Relaxed structures from a DFT study of interstitial H in amorphous In-Ga-Zn oxide (In:Ga:Zn = 1:2:1)

They can include metastable forms and reference structures, such as a clean host or a free molecule. Learned potentials proposed many of the starting structures, and made any amorphous part.

A periodic cell (Ga36HIn18O99Zn18, charge -1), relaxed in HSE06:
172
Lattice="13.0226 0 0 0 13.0226 0 0 0 13.0226" pbc="T T T"
O 10.967 13.019 0.132
O 0.883 12.194 0.191
Zn 7.11 1.574 0.308
O 2.2 6.514 0.302
O 6.419 9.243 0.438
Ga 5.972 7.45 0.492
Zn 9.04 6.908 0.708
O 4.084 11.175 0.756
O 10.886 2.932 0.903
O 7.32 3.621 0.977
Ga 10.822 9.193 0.991
Zn 2.212 11.035 1.004
O 6.024 0.024 1.075
O 1.553 9.263 1.14
O 11.882 7.685 1.469
In 12.315 12.228 1.536
O 8.604 1.286 1.617
O 4.475 2.452 1.7
O 9.915 5.424 1.669
O 9.212 8.611 1.69
In 5.931 10.871 1.804
In 1.634 5.636 2.047
O 11.701 10.39 2.002
In 9.106 3.27 2.149
In 5.446 4.472 2.069
O 5.513 6.654 2.086
O 8.013 11.366 2.31
Zn 12.379 2.993 2.374
Ga 11.468 6.153 2.386
Zn 0.227 8.729 2.432
O 12.8 4.894 2.528
O 1.307 2.306 2.606
Zn 5.056 0.717 2.696
O 3.222 4.587 2.697
Ga 8.18 0.092 2.898
O 12.163 0.871 2.912
Ga 3.065 2.777 2.934
Ga 8.418 9.661 2.991
O 0.949 11.939 3.002
O 6.653 9.199 3.191
O 1.163 7.086 3.393
Ga 0.988 0.739 3.511
Ga 5.472 7.836 3.529
O 10.705 3.087 3.626
O 5.173 11.8 3.566
O 3.936 8.824 3.678
O 6.762 0.856 3.867
O 3.469 1.218 3.858
O 8.108 3.973 3.89
O 5.31 3.789 4.01
O 9.594 0.091 4.129
O 11.133 6.466 4.235
Ga 10.924 1.359 4.252
O 12.703 9.167 4.263
Zn 3.796 10.705 4.32
O 9.528 9.741 4.445
Ga 0.248 10.891 4.451
In 2.243 8.242 4.746
In 9.616 5.004 4.804
Zn 10.976 8.498 4.796
Zn 0.097 5.985 4.893
O 5.919 6.647 4.852
O 1.953 10.371 5.017
In 6.812 2.711 5.077
Ga 5.984 12.508 5.161
O 1.125 0.737 5.318
Ga 5.037 5.087 5.33
O 0.66 4.197 5.483
In 9.701 11.542 5.458
O 12.04 11.749 5.506
O 7.487 11.624 5.783
In 3.143 0.724 5.915
O 11.587 1.405 5.943
O 3.366 5.539 5.905
O 4.062 11.885 5.973
O 8.792 6.523 6.091
O 1.086 7.194 6.1
O 5.707 0.99 6.29
Zn 12.197 3.251 6.273
O 10.361 3.957 6.354
Ga 2.238 4.127 6.386
Zn 7.021 7.244 6.363
O 3.494 8.681 6.52
Ga 12.833 0.078 6.587
O 8.161 2.059 6.554
O 5.961 4.1 6.574
O 3.194 2.603 6.723
O 10.795 8.611 6.891
In 2.562 10.598 7.094
O 11.791 6.225 7.276
Ga 10.107 6.852 7.327
Zn 12.8 8.063 7.325
Ga 9.483 2.928 7.534
Ga 5.151 8.499 7.458
O 10.037 11.489 7.52
O 1.463 12.501 7.491
Ga 7.092 0.968 7.618
In 2.54 6.928 7.62
Zn 7.162 10.883 7.566
Zn 4.872 2.972 7.717
O 0.862 9.596 7.868
O 5.372 10.273 8.042
O 2.028 4.878 8.102
O 12.36 3.33 8.194
O 8.243 9.327 8.166
Ga 10.051 9.756 8.157
O 12.17 0.273 8.417
O 7.487 12.504 8.579
O 9.492 1.477 8.717
Ga 10.369 12.908 8.725
In 12.913 5.24 8.787
O 4.064 7.708 8.789
O 6.23 1.966 8.883
O 9.221 4.042 8.997
O 9.228 6.879 9.014
O 0.869 7.137 8.954
O 2.875 11.034 9.189
H 6.146 6.17 9.27
Ga 7.717 7.955 9.292
Ga 1.294 12.154 9.31
O 4.095 3.286 9.572
In 12.726 2.019 9.669
O 10.868 9.355 9.747
Ga 4.625 10.828 9.651
Ga 2.656 4.358 9.81
O 6.381 6.87 9.884
In 1.089 9.026 9.879
Ga 9.757 5.423 10.068
O 11.531 5.84 10.247
O 0.95 3.81 10.311
O 1.171 0.659 10.38
Ga 5.617 2.721 10.418
O 0.432 10.951 10.394
O 10.256 12.137 10.371
Zn 7.022 12.804 10.404
In 8.962 2.631 10.54
O 3.294 5.856 10.629
Ga 4.232 7.768 10.623
O 5.116 12.331 10.577
O 5.322 9.44 10.682
Zn 11.672 10.948 10.816
O 7.028 3.764 10.887
O 8.1 8.76 10.936
O 11.048 2.207 10.977
O 2.679 8.717 11.199
Ga 9.893 8.857 11.215
O 8.148 1.018 11.618
O 9.282 4.614 11.682
O 0.134 8.177 11.707
Ga 6.773 9.777 11.748
Ga 12.081 6.737 11.786
O 7.467 11.447 11.856
O 5.377 1.858 12.035
Ga 1.331 0.642 12.242
O 10.358 7.41 12.23
In 9.307 12.26 12.22
Zn 0.745 3.886 12.254
O 4.64 7.203 12.337
Ga 3.597 5.591 12.425
O 10.431 10.194 12.418
Ga 7.066 4.675 12.458
In 4.66 12.745 12.53
O 3.03 0.993 12.74
Ga 11.414 1.705 12.689
O 0.209 2.015 12.721
O 2.655 3.911 12.653
Ga 1.742 8.198 12.704
O 12.511 5.265 12.781
Zn 10.718 4.592 12.944
O 7.39 6.418 12.948
Ga 3.933 2.646 12.962
O 5.122 4.581 12.973

A periodic cell (Ga36HIn18O99Zn18, charge -1), relaxed in r2SCAN:
172
Lattice="13.0226 0 0 0 13.0226 0 0 0 13.0226" pbc="T T T"
Ga 3.885 2.779 0.002
O 4.984 4.597 0.025
O 0.803 12.243 0.206
O 10.858 12.995 0.197
O 2.204 6.623 0.3
Zn 7.06 1.586 0.373
Ga 5.866 7.465 0.536
O 6.319 9.252 0.517
O 3.954 11.247 0.588
Zn 8.961 6.88 0.763
O 10.829 2.908 0.905
Ga 10.784 9.16 0.94
O 7.249 3.656 0.998
O 5.918 0.092 1.146
Zn 2.145 11.137 1.095
O 1.499 9.348 1.214
O 11.904 7.666 1.369
In 12.238 12.211 1.564
O 9.917 5.414 1.673
O 9.205 8.584 1.68
O 8.467 1.311 1.76
O 4.441 2.511 1.76
In 1.719 5.565 1.995
O 11.68 10.331 1.975
In 5.616 10.89 1.977
In 9.072 3.281 2.136
O 5.452 6.59 2.12
In 5.451 4.438 2.167
Zn 12.361 2.985 2.32
Ga 11.518 6.139 2.312
Zn 0.187 8.713 2.447
O 7.928 11.329 2.358
O 1.27 2.316 2.532
O 12.841 4.872 2.507
Zn 5.017 0.798 2.724
O 12.145 0.873 2.923
Ga 8.11 0.026 2.976
Ga 3 2.774 2.969
O 3.234 4.596 2.983
Ga 8.431 9.638 2.999
O 0.964 11.925 2.961
O 1.216 7.067 3.34
Ga 0.999 0.732 3.438
O 6.861 8.886 3.449
O 10.71 3.105 3.61
Ga 5.556 7.66 3.659
O 3.344 1.098 3.754
O 4.026 8.678 3.774
O 8.121 4.068 3.867
O 6.641 0.796 3.985
O 9.582 0.122 4.136
O 5.36 3.612 4.11
O 11.237 6.506 4.175
Ga 10.911 1.382 4.267
O 12.821 9.16 4.301
O 9.635 9.779 4.403
Zn 4.686 10.409 4.512
Ga 0.364 10.899 4.461
In 9.781 4.976 4.711
In 2.236 8.301 4.738
Zn 0.213 5.965 4.774
Zn 11.04 8.505 4.777
O 5.891 6.489 5.021
O 2.047 10.462 5.125
In 7.037 2.809 5.184
O 1.039 0.804 5.27
Ga 4.936 4.96 5.302
O 0.73 4.139 5.371
H 6.622 9.12 5.408
O 12.089 11.755 5.444
In 9.802 11.553 5.456
Ga 6.177 12.822 5.54
O 4.476 12.104 5.644
In 3.014 0.559 5.834
O 5.892 9.5 5.919
O 7.671 11.838 5.874
O 11.546 1.4 5.997
O 3.381 5.465 6.059
O 8.863 6.287 6.124
O 1.14 7.125 6.1
Zn 12.35 3.208 6.211
O 10.616 4.038 6.27
Ga 2.248 4.03 6.35
O 3.273 2.518 6.519
Ga 12.809 0.065 6.568
O 8.488 2.25 6.568
Zn 7.032 6.114 6.637
O 6.034 1.303 6.685
O 6.082 4.249 6.65
O 3.379 8.631 6.668
O 10.802 8.512 6.839
In 2.298 10.424 7.197
Ga 10.125 6.765 7.339
Zn 12.806 7.916 7.293
O 11.825 6.179 7.385
O 1.499 12.491 7.414
Zn 4.951 2.819 7.517
Ga 5.087 8.699 7.513
O 10.279 11.467 7.5
Ga 9.979 2.988 7.596
Zn 7.169 10.942 7.559
In 2.59 6.82 7.717
Ga 7.657 1.144 7.833
O 0.544 9.579 7.923
O 6.432 7.418 7.957
O 1.921 4.687 8.082
O 8.377 9.495 8.09
Ga 10.192 9.734 8.107
O 12.083 3.227 8.223
O 5.4 10.402 8.235
O 12.265 0.179 8.465
O 7.711 12.498 8.614
O 9.591 1.431 8.651
Ga 10.403 12.82 8.77
In 12.89 5.151 8.866
O 4.009 7.805 8.944
O 9.287 4.044 8.977
O 9.182 6.88 9.023
O 0.917 7.054 9.017
Ga 7.734 8.076 9.025
O 2.756 11.027 9.193
O 4.169 3.02 9.328
Ga 1.138 12.179 9.29
O 6.907 1.892 9.4
Ga 2.672 4.074 9.698
Ga 4.521 11.012 9.709
In 12.632 1.962 9.755
O 10.835 9.284 9.777
In 0.869 8.975 9.922
Ga 9.712 5.425 10.104
O 0.931 3.654 10.308
O 11.501 5.823 10.289
O 1.172 0.658 10.386
Ga 5.644 2.787 10.409
O 0.334 10.954 10.41
O 10.27 12.148 10.442
Zn 6.979 12.92 10.357
In 8.78 2.641 10.497
O 5.034 12.563 10.51
O 3.232 5.522 10.586
Ga 4.082 8.088 10.73
O 6.844 4.084 10.831
O 7.879 8.675 10.819
O 5.136 9.645 10.848
Zn 11.595 10.868 10.928
O 10.913 2.191 10.973
Ga 9.711 8.789 11.155
O 2.482 8.793 11.272
O 9.2 4.578 11.685
O 8.149 1.062 11.776
O 13.002 8.222 11.778
Ga 6.685 9.795 11.814
O 7.366 11.468 11.8
Ga 11.971 6.741 11.851
O 5.337 1.994 12.064
O 4.669 7.154 12.194
O 10.208 7.361 12.199
In 9.205 12.245 12.246
Ga 1.287 0.672 12.258
Zn 0.691 3.878 12.267
Ga 3.503 5.613 12.372
O 10.284 10.131 12.381
Ga 6.917 4.725 12.502
In 4.607 12.869 12.514
O 2.966 1.145 12.735
Ga 11.292 1.663 12.674
O 0.092 2.016 12.659
O 12.445 5.248 12.8
Ga 1.589 8.28 12.793
Zn 10.653 4.544 12.905
O 2.483 4.02 13.014
O 7.305 6.455 12.982

A periodic cell (Ga36HIn18O99Zn18, charge -1), relaxed in HSE06:
172
Lattice="13.0226 0 0 0 13.0226 0 0 0 13.0226" pbc="T T T"
O 4.986 4.605 0.035
O 0.793 12.258 0.207
O 10.847 12.999 0.195
O 2.207 6.604 0.313
Zn 7.073 1.577 0.375
Ga 5.862 7.461 0.535
O 6.304 9.249 0.52
O 3.943 11.26 0.544
Zn 8.963 6.893 0.774
O 10.81 2.902 0.902
Ga 10.773 9.171 0.943
O 7.245 3.661 1.011
Zn 2.132 11.113 1.034
O 5.896 0.099 1.133
O 1.5 9.327 1.19
O 11.882 7.675 1.383
In 12.232 12.215 1.554
O 4.426 2.52 1.745
O 9.919 5.418 1.673
O 9.19 8.613 1.67
O 8.45 1.321 1.79
O 11.689 10.341 1.948
In 1.723 5.606 2.03
In 5.567 10.929 1.957
In 9.068 3.281 2.147
O 5.454 6.59 2.123
In 5.429 4.441 2.16
Zn 12.353 2.999 2.315
Ga 11.516 6.143 2.316
Zn 0.178 8.73 2.438
O 7.918 11.335 2.394
O 1.248 2.295 2.548
O 12.851 4.889 2.472
Zn 5.04 0.837 2.731
O 12.124 0.858 2.918
Ga 2.976 2.765 2.94
Ga 8.112 0.026 2.998
O 3.217 4.581 2.961
Ga 8.419 9.645 3.015
O 0.939 11.922 2.97
Ga 0.957 0.717 3.447
O 1.22 7.086 3.365
O 10.719 3.105 3.603
O 6.955 8.786 3.573
Ga 5.571 7.651 3.664
O 3.369 1.129 3.755
O 4.037 8.655 3.793
O 8.152 4.052 3.889
O 6.644 0.807 4
O 5.382 3.636 4.096
O 9.577 0.136 4.161
O 11.234 6.493 4.176
Ga 10.911 1.387 4.265
O 12.802 9.17 4.287
O 9.654 9.812 4.392
Zn 4.717 10.41 4.494
Ga 0.351 10.898 4.467
In 9.79 4.975 4.723
Zn 0.212 5.984 4.803
In 2.254 8.31 4.753
Zn 11.031 8.517 4.782
O 5.872 6.482 5.032
O 2.024 10.444 5.14
In 7.036 2.822 5.191
O 1.06 0.765 5.271
Ga 4.936 4.954 5.308
O 0.727 4.152 5.391
H 6.596 9.124 5.371
In 9.797 11.563 5.458
O 12.087 11.752 5.46
O 4.479 12.13 5.638
Ga 6.18 12.838 5.551
In 3.033 0.578 5.802
O 5.894 9.512 5.918
O 7.668 11.853 5.879
O 11.58 1.401 5.974
O 3.382 5.453 6.063
O 8.878 6.275 6.132
O 1.159 7.144 6.108
Zn 12.345 3.211 6.227
O 10.603 4.018 6.27
Ga 2.244 4.034 6.361
O 3.255 2.513 6.53
Ga 12.815 0.056 6.575
O 8.467 2.252 6.576
O 6.078 4.24 6.644
Zn 7.034 6.14 6.618
O 6.031 1.31 6.694
O 3.376 8.644 6.689
O 10.803 8.51 6.849
In 2.282 10.424 7.203
Ga 10.131 6.767 7.345
Zn 12.813 7.912 7.305
O 11.828 6.174 7.377
O 1.485 12.474 7.433
Zn 4.94 2.821 7.519
Ga 5.093 8.707 7.508
O 10.264 11.467 7.497
Ga 9.951 2.99 7.596
Zn 7.179 10.942 7.561
In 2.595 6.825 7.72
Ga 7.645 1.152 7.844
O 0.558 9.566 7.945
O 6.438 7.429 7.955
O 1.929 4.699 8.086
O 8.379 9.492 8.099
Ga 10.187 9.737 8.105
O 12.092 3.24 8.232
O 5.413 10.394 8.244
O 12.252 0.202 8.453
O 9.586 1.43 8.643
O 7.695 12.509 8.615
Ga 10.409 12.828 8.757
In 12.895 5.152 8.857
O 4.021 7.785 8.939
O 9.28 4.033 8.983
O 9.178 6.869 9.018
O 0.921 7.049 9.009
Ga 7.739 8.073 9.026
O 2.776 11.032 9.186
O 4.177 3.04 9.336
Ga 1.164 12.169 9.303
O 6.917 1.903 9.415
In 12.63 1.964 9.743
Ga 2.674 4.086 9.7
Ga 4.533 10.997 9.714
O 10.818 9.281 9.773
In 0.887 8.962 9.926
Ga 9.714 5.416 10.097
O 0.937 3.648 10.293
O 11.498 5.828 10.261
O 1.148 0.651 10.389
Ga 5.654 2.805 10.409
O 0.348 10.938 10.403
O 10.289 12.143 10.422
Zn 6.981 12.918 10.363
In 8.79 2.638 10.503
O 5.044 12.54 10.526
O 3.235 5.53 10.588
Ga 4.091 8.069 10.723
O 6.846 4.094 10.85
O 7.88 8.668 10.819
O 5.145 9.627 10.847
Zn 11.601 10.848 10.901
O 10.92 2.167 10.966
Ga 9.707 8.785 11.156
O 2.489 8.766 11.266
O 9.217 4.561 11.669
O 8.163 1.059 11.776
Ga 11.96 6.733 11.824
O 13.016 8.193 11.761
Ga 6.688 9.79 11.821
O 7.4 11.448 11.793
O 5.33 2 12.051
O 4.664 7.149 12.2
O 10.206 7.353 12.186
In 9.228 12.242 12.208
Ga 1.275 0.683 12.257
Zn 0.692 3.881 12.252
Ga 3.503 5.604 12.372
O 10.293 10.122 12.371
Ga 6.906 4.727 12.52
In 4.593 12.887 12.503
O 2.96 1.145 12.715
Ga 11.289 1.664 12.673
O 0.085 2.021 12.667
O 12.433 5.246 12.767
Ga 1.591 8.249 12.781
Zn 10.646 4.547 12.918
Ga 3.885 2.773 13.009
O 2.498 4.005 12.963
O 7.305 6.452 12.997

A periodic cell (Ga36In18O99Zn18), relaxed in r2SCAN:
171
Lattice="13.0226 0 0 0 13.0226 0 0 0 13.0226" pbc="T T T"
Ga 3.927 2.769 0.021
O 5.006 4.614 0.057
O 0.885 12.228 0.248
O 10.879 12.971 0.177
O 2.196 6.598 0.297
O 6.39 9.204 0.335
Zn 7.074 1.622 0.374
Ga 5.845 7.454 0.599
Zn 8.946 6.877 0.799
O 4.059 11.225 0.835
O 10.845 2.9 0.915
O 7.259 3.661 1.02
Ga 10.73 9.155 0.962
O 5.953 0.037 1.202
O 1.522 9.344 1.204
Zn 2.188 11.126 1.238
O 11.865 7.674 1.387
In 12.264 12.198 1.542
In 5.975 10.819 1.624
O 8.486 1.328 1.743
O 9.92 5.412 1.691
O 4.485 2.551 1.774
O 9.158 8.585 1.753
In 1.698 5.595 2.01
O 11.666 10.329 1.973
In 9.081 3.299 2.142
In 5.45 4.59 2.217
O 5.479 6.741 2.246
Zn 12.367 2.986 2.328
Ga 11.519 6.142 2.333
O 7.989 11.393 2.305
Zn 0.157 8.752 2.406
O 1.287 2.332 2.529
O 12.837 4.871 2.546
Zn 5.066 0.9 2.732
O 12.164 0.854 2.925
Ga 8.15 0.082 2.986
Ga 3.022 2.801 2.96
O 3.23 4.624 2.958
Ga 8.393 9.684 3.041
O 0.996 11.923 2.952
O 6.578 9.323 3.097
O 1.144 7.083 3.323
Ga 1.022 0.744 3.423
O 10.722 3.092 3.619
O 3.36 1.116 3.741
O 3.882 8.859 3.737
O 8.13 4.047 3.884
O 6.651 0.763 3.982
Ga 5.544 8.014 4.005
O 5.343 3.611 4.103
O 9.597 0.119 4.161
O 11.233 6.51 4.191
Ga 10.944 1.375 4.281
O 12.854 9.205 4.294
O 9.602 9.767 4.417
Ga 0.357 10.96 4.469
In 9.79 4.958 4.718
In 2.109 8.348 4.701
Zn 0.189 5.931 4.773
Zn 11.058 8.508 4.779
O 5.968 6.441 4.897
Zn 4.343 10.258 5.063
In 7.02 2.846 5.215
O 2.031 10.566 5.185
O 1.053 0.747 5.257
Ga 4.939 4.987 5.279
O 0.733 4.119 5.384
In 9.799 11.544 5.484
O 12.072 11.764 5.471
O 4.511 12.127 5.525
Ga 6.216 12.827 5.562
O 5.749 9.05 5.706
In 3.028 0.565 5.813
O 7.649 11.76 5.858
O 11.571 1.403 6.014
O 3.371 5.478 6.021
O 8.877 6.289 6.098
O 1.086 7.128 6.08
Zn 12.349 3.225 6.257
O 10.595 4.011 6.289
Ga 2.258 4.028 6.354
O 3.269 2.505 6.54
Ga 12.816 0.073 6.598
O 8.459 2.228 6.586
O 6.058 4.26 6.643
Zn 7.029 6.206 6.555
O 3.251 8.699 6.649
O 6.009 1.291 6.695
O 10.807 8.496 6.826
Ga 10.134 6.738 7.322
Zn 12.78 7.889 7.321
In 2.135 10.405 7.265
O 11.826 6.14 7.391
Ga 5.086 8.64 7.418
Zn 4.941 2.854 7.532
O 10.268 11.465 7.522
O 1.489 12.515 7.459
Ga 9.953 2.965 7.612
Zn 7.209 10.902 7.577
In 2.556 6.824 7.662
Ga 7.632 1.134 7.864
O 6.435 7.37 7.979
O 0.387 9.598 7.982
O 1.941 4.704 8.081
O 8.414 9.471 8.085
Ga 10.234 9.719 8.115
O 5.369 10.4 8.072
O 12.09 3.229 8.256
O 12.269 0.19 8.506
O 7.634 12.478 8.626
O 9.562 1.403 8.662
O 4.004 7.771 8.85
Ga 10.425 12.821 8.791
In 12.898 5.154 8.893
O 9.287 4.016 9.002
O 9.228 6.851 9.01
O 0.909 7.069 9.002
Ga 7.772 8.024 8.979
O 2.74 11.009 9.205
Ga 1.152 12.199 9.345
O 6.887 1.868 9.43
O 4.177 3.06 9.363
Ga 4.529 10.942 9.623
Ga 2.696 4.145 9.716
In 12.662 1.98 9.787
O 10.881 9.269 9.788
In 0.831 8.968 9.957
Ga 9.739 5.404 10.108
O 0.957 3.697 10.32
O 11.519 5.824 10.331
O 1.207 0.681 10.424
Ga 5.646 2.786 10.436
O 10.234 12.101 10.436
Zn 6.944 12.909 10.384
In 8.78 2.629 10.526
O 0.351 10.969 10.466
O 3.266 5.615 10.585
O 5.011 12.444 10.567
Ga 4.071 7.958 10.659
O 5.17 9.533 10.685
O 7.939 8.632 10.759
O 6.866 4.052 10.875
Zn 11.598 10.876 10.938
O 10.918 2.166 10.982
O 2.509 8.751 11.236
Ga 9.749 8.766 11.151
Ga 6.712 9.735 11.636
O 9.219 4.575 11.698
O 8.141 1.03 11.787
O 13.019 8.215 11.812
Ga 11.981 6.739 11.902
O 7.323 11.438 11.857
O 5.361 1.948 12.088
O 4.666 7.169 12.22
O 10.219 7.373 12.249
In 9.198 12.221 12.246
Ga 1.32 0.671 12.297
Zn 0.702 3.881 12.281
Ga 3.526 5.614 12.388
O 10.254 10.124 12.395
Ga 6.933 4.731 12.534
In 4.61 12.819 12.562
Ga 11.305 1.653 12.685
O 0.11 2.009 12.666
O 3.006 1.102 12.815
O 12.462 5.243 12.845
Ga 1.638 8.276 12.784
O 2.529 3.987 12.93
Zn 10.665 4.54 12.921
O 7.297 6.456 13.018
